Relaxed structures: P42/mnm TiO2(110) on Fm-3m BaO(100)

4 cells of TiO2(110) on 5 of BaO(100), with [1-1-2] along [01-3]; the film is strained by +4.3% and −4.9% in the plane and −0.6% along its normal. The learned potential PET-MAD placed the film on the substrate, for up to three pairs of terminations. DFT then relaxed up to 6 Å on each side of the interface, with the rest of the substrate held and the rest of the film rigid, and the same atoms of each slab alone.

The interface (35 Ba, 131 O and 48 Ti atoms), relaxed in r2SCAN+rVV10:
214
Lattice="3.9007 7.8013 0 -7.8013 3.9007 0 0 0 51.2" pbc="T T F"
Ba -3.901 3.9 6.716
Ba 0 3.9 6.716
Ba -3.901 7.8 6.716
Ba -0.001 7.8 6.716
Ba 3.9 7.8 6.716
O -1.955 1.942 6.854
O -5.856 5.843 6.854
O -1.955 5.843 6.854
O 1.946 5.843 6.854
O -1.955 9.743 6.854
O -0.007 0.004 9.387
Ba -1.947 1.954 9.446
O -3.908 3.905 9.387
O -0.007 3.905 9.387
Ba -5.848 5.855 9.446
Ba -1.947 5.855 9.446
Ba 1.953 5.855 9.446
O -3.908 7.806 9.387
O -0.007 7.806 9.387
Ba -1.947 9.755 9.446
Ba 0 0 12.226
O -1.95 1.95 12.226
Ba -3.901 3.901 12.226
Ba 0 3.901 12.226
O -5.851 5.851 12.226
O -1.95 5.851 12.226
O 1.95 5.851 12.226
Ba -3.901 7.801 12.226
Ba 0 7.801 12.226
O -1.95 9.752 12.226
O 0 0 14.984
Ba -1.95 1.95 14.984
O -3.901 3.901 14.984
O 0 3.901 14.984
Ba -5.851 5.851 14.984
Ba -1.95 5.851 14.984
Ba 1.95 5.851 14.984
O -3.901 7.801 14.984
O 0 7.801 14.984
Ba -1.95 9.752 14.984
Ba 0 0 17.742
O -1.95 1.95 17.742
Ba -3.901 3.901 17.742
Ba 0 3.901 17.742
O -5.851 5.851 17.742
O -1.95 5.851 17.742
O 1.95 5.851 17.742
Ba -3.901 7.801 17.742
Ba 0 7.801 17.742
O -1.95 9.752 17.742
Ba -1.942 1.942 20.52
O -7.794 3.899 20.544
O 0.023 3.882 20.539
Ba -1.946 5.85 20.497
O -3.909 7.815 20.544
Ba -1.945 9.761 20.522
O -3.896 3.915 20.556
Ba 1.948 5.841 20.563
Ba -5.838 5.856 20.568
O 0.007 7.788 20.561
O -2.004 1.911 23.029
O -1.926 5.837 22.975
O -1.859 9.781 23.037
O 1.904 5.8 23.164
O -5.776 5.878 23.179
Ba -3.829 3.912 23.31
Ba -0.045 7.788 23.297
Ba -3.887 11.692 23.342
Ba -0.006 3.87 23.359
Ba -3.884 7.827 23.357
O -2.415 7.31 25.749
O -0.422 1.385 25.814
O -1.538 4.269 25.764
O -3.517 10.178 25.791
O -3.792 5.155 26.843
Ti -2.009 5.907 26.769
O -0.108 6.291 26.834
Ti -0.056 0.041 26.936
O -2.781 2.117 26.92
Ti -1.034 2.941 26.859
O 0.836 3.464 26.867
O -4.726 7.99 26.885
Ti -2.983 8.858 26.855
O -1.116 9.317 26.927
O -5.95 4.303 26.958
O 2.052 7.135 26.977
Ti 1.567 5.266 27.229
Ti -5.463 6.167 27.221
Ti -4.289 3.308 27.287
Ti 0.395 8.124 27.292
O -1.488 4.171 28.324
O -2.354 7.118 28.305
O -3.444 10.044 28.34
O -0.416 1.32 28.355
O -4.343 3.268 29.044
O 1.487 5.208 29.006
O -5.376 6.178 29.001
O 0.462 8.119 29.049
Ti -0.468 1.311 30.227
Ti -1.464 4.226 30.182
Ti -2.412 7.153 30.165
Ti -3.409 10.074 30.216
O -2.114 2.356 30.275
O 0.189 3.158 30.277
O -6.626 4.104 30.271
O -3.097 5.314 30.261
O -0.776 6.051 30.265
O 2.753 7.261 30.268
O -4.06 8.207 30.259
O -1.762 9.007 30.259
Ti -4.868 4.726 30.41
Ti 0.991 6.648 30.413
Ti -5.838 7.637 30.384
Ti 0.012 9.588 30.435
O -4.376 3.246 31.548
O 1.475 5.197 31.548
O -5.351 6.172 31.548
O 0.5 8.122 31.548
O -0.472 1.297 32.239
O -1.448 4.223 32.239
O -2.423 7.148 32.239
O -3.398 10.074 32.239
O -2.752 2.167 33.503
Ti -0.96 2.76 33.506
Ti -4.374 3.247 33.505
O 0.829 3.353 33.507
O -5.997 4.328 33.507
O -3.727 5.093 33.503
Ti 1.477 5.197 33.505
Ti -1.935 5.685 33.506
Ti -5.349 6.173 33.505
O -0.146 6.278 33.507
O 2.124 7.043 33.503
O -4.702 8.018 33.503
Ti 0.502 8.123 33.505
Ti -2.911 8.611 33.506
O -1.121 9.204 33.507
Ti -3.886 11.536 33.506
O -0.475 1.296 34.772
O -1.45 4.221 34.772
O -2.426 7.147 34.772
O -3.401 10.072 34.772
O -4.373 3.247 35.462
O 1.478 5.198 35.462
O -5.348 6.173 35.462
O 0.503 8.123 35.462
Ti -0.473 1.297 36.728
O -2.096 2.378 36.73
O 0.174 3.142 36.726
O -6.652 4.117 36.726
Ti -1.448 4.222 36.728
Ti -4.861 4.71 36.729
O -3.071 5.303 36.73
O -0.801 6.068 36.726
Ti 0.99 6.66 36.729
Ti -2.423 7.148 36.728
O 2.78 7.254 36.73
Ti -5.836 7.636 36.729
O -4.047 8.229 36.73
O -1.777 8.993 36.726
Ti 0.015 9.586 36.729
Ti -3.399 10.073 36.728
O -4.376 3.246 37.995
O 1.475 5.197 37.995
O -5.351 6.172 37.995
O 0.5 8.122 37.995
O -0.472 1.297 38.685
O -1.448 4.223 38.685
O -2.423 7.148 38.685
O -3.398 10.074 38.685
Ti -0.956 2.762 39.802
Ti -1.932 5.687 39.802
Ti -2.907 8.613 39.802
Ti -3.882 11.538 39.802
O -2.723 2.171 39.997
O 0.799 3.345 40.003
O -6.027 4.32 40.003
O -3.698 5.097 39.997
O -0.176 6.271 40.003
O 2.153 7.047 39.997
O -4.673 8.022 39.997
O -1.151 9.196 40.003
Ti -4.369 3.248 40.12
Ti 1.482 5.198 40.12
Ti -5.344 6.173 40.12
Ti 0.507 8.123 40.12
O -0.478 1.296 41.183
O -1.453 4.222 41.183
O -2.428 7.147 41.183
O -3.404 10.073 41.183
O -4.37 3.245 41.934
O 1.481 5.195 41.934
O -5.345 6.17 41.934
O 0.506 8.12 41.934
Ti -0.473 1.297 42.94
Ti -1.448 4.222 42.94
Ti -2.423 7.148 42.94
Ti -3.398 10.073 42.94
O -2.063 2.392 43.279
O 0.141 3.129 43.274
O -6.685 4.104 43.274
O -3.038 5.317 43.279
O -0.834 6.054 43.274
O 2.813 7.268 43.279
O -4.013 8.243 43.279
O -1.809 8.98 43.274
Ti -4.864 4.72 43.469
Ti 0.987 6.671 43.469
Ti -5.839 7.646 43.469
Ti 0.012 9.596 43.469
O -4.375 3.251 44.478
O 1.476 5.202 44.478
O -5.35 6.177 44.478
O 0.501 8.127 44.478

The strained slab of P42/mnm TiO2(110) alone (96 O and 48 Ti atoms), relaxed in r2SCAN+rVV10:
144
Lattice="3.9007 7.8013 0 -7.8013 3.9007 0 0 0 32" pbc="T T F"
O -0.475 1.177 6.645
O -1.374 4.128 6.645
O -2.425 7.028 6.645
O -3.324 9.979 6.645
Ti -0.897 2.578 7.655
Ti -1.875 5.503 7.656
Ti -2.847 8.429 7.656
Ti -3.825 11.354 7.656
O -2.78 2.142 7.835
O 0.897 3.275 7.837
O -5.958 4.333 7.832
O -3.728 4.984 7.84
O -0.106 6.283 7.832
O 2.123 6.934 7.841
O -4.73 7.993 7.835
O -1.053 9.126 7.837
Ti -4.444 3.176 8.164
Ti 1.407 5.126 8.164
Ti -5.247 6.159 8.164
Ti 0.604 8.109 8.164
O -0.519 1.3 9.204
O -1.408 4.255 9.205
O -2.469 7.151 9.204
O -3.359 10.105 9.205
O -4.389 3.22 9.93
O 1.462 5.17 9.93
O -5.321 6.16 9.929
O 0.53 8.11 9.929
Ti -0.476 1.278 11.023
Ti -1.434 4.209 11.023
Ti -2.426 7.129 11.024
Ti -3.384 10.061 11.023
O -2.123 2.377 11.146
O 0.208 3.129 11.145
O -6.626 4.127 11.146
O -3.091 5.28 11.145
O -0.775 6.078 11.146
O 2.76 7.23 11.145
O -4.074 8.229 11.146
O -1.743 8.979 11.146
Ti -4.859 4.705 11.305
Ti 0.992 6.655 11.306
Ti -5.834 7.63 11.305
Ti 0.017 9.581 11.305
O -4.371 3.241 12.435
O 1.48 5.191 12.435
O -5.346 6.167 12.435
O 0.505 8.117 12.435
O -0.468 1.292 13.126
O -1.443 4.217 13.126
O -2.418 7.143 13.126
O -3.393 10.068 13.126
O -2.747 2.162 14.39
Ti -0.956 2.755 14.393
Ti -4.369 3.242 14.392
O 0.834 3.348 14.393
O -5.992 4.323 14.393
O -3.722 5.087 14.39
Ti 1.482 5.192 14.392
Ti -1.931 5.68 14.393
Ti -5.344 6.167 14.392
O -0.141 6.273 14.393
O 2.129 7.038 14.39
O -4.697 8.013 14.39
Ti 0.507 8.118 14.392
Ti -2.906 8.605 14.393
O -1.117 9.199 14.393
Ti -3.881 11.531 14.393
O -0.471 1.291 15.658
O -1.446 4.216 15.658
O -2.421 7.142 15.658
O -3.396 10.067 15.658
O -4.368 3.242 16.349
O 1.483 5.193 16.349
O -5.343 6.168 16.349
O 0.508 8.118 16.349
Ti -0.468 1.292 17.615
O -2.092 2.373 17.617
O 0.178 3.137 17.613
O -6.648 4.112 17.613
Ti -1.444 4.217 17.615
Ti -4.856 4.705 17.616
O -3.067 5.298 17.617
O -0.797 6.063 17.613
Ti 0.995 6.655 17.616
Ti -2.419 7.143 17.615
O 2.784 7.248 17.617
Ti -5.832 7.63 17.616
O -4.042 8.223 17.617
O -1.772 8.988 17.613
Ti 0.02 9.581 17.616
Ti -3.394 10.068 17.615
O -4.371 3.241 18.882
O 1.48 5.191 18.882
O -5.346 6.167 18.882
O 0.505 8.117 18.882
O -0.468 1.292 19.572
O -1.443 4.217 19.572
O -2.418 7.143 19.572
O -3.393 10.068 19.572
Ti -0.952 2.756 20.689
Ti -1.927 5.682 20.689
Ti -2.902 8.607 20.689
Ti -3.877 11.533 20.689
O -2.719 2.166 20.884
O 0.804 3.34 20.89
O -6.023 4.315 20.89
O -3.694 5.092 20.884
O -0.172 6.265 20.89
O 2.157 7.042 20.884
O -4.669 8.017 20.884
O -1.147 9.191 20.89
Ti -4.364 3.242 21.007
Ti 1.487 5.193 21.007
Ti -5.339 6.168 21.007
Ti 0.512 8.118 21.007
O -0.473 1.291 22.07
O -1.448 4.216 22.07
O -2.424 7.142 22.07
O -3.399 10.067 22.07
O -4.365 3.239 22.821
O 1.486 5.19 22.821
O -5.34 6.165 22.821
O 0.511 8.115 22.821
Ti -0.468 1.291 23.826
Ti -1.443 4.217 23.826
Ti -2.418 7.142 23.826
Ti -3.394 10.068 23.826
O -2.058 2.387 24.166
O 0.146 3.123 24.161
O -6.68 4.098 24.161
O -3.033 5.312 24.166
O -0.829 6.049 24.161
O 2.818 7.263 24.166
O -4.009 8.238 24.166
O -1.804 8.974 24.161
Ti -4.859 4.715 24.356
Ti 0.992 6.665 24.356
Ti -5.834 7.641 24.356
Ti 0.017 9.591 24.356
O -4.37 3.246 25.365
O 1.481 5.196 25.365
O -5.345 6.172 25.365
O 0.506 8.122 25.365
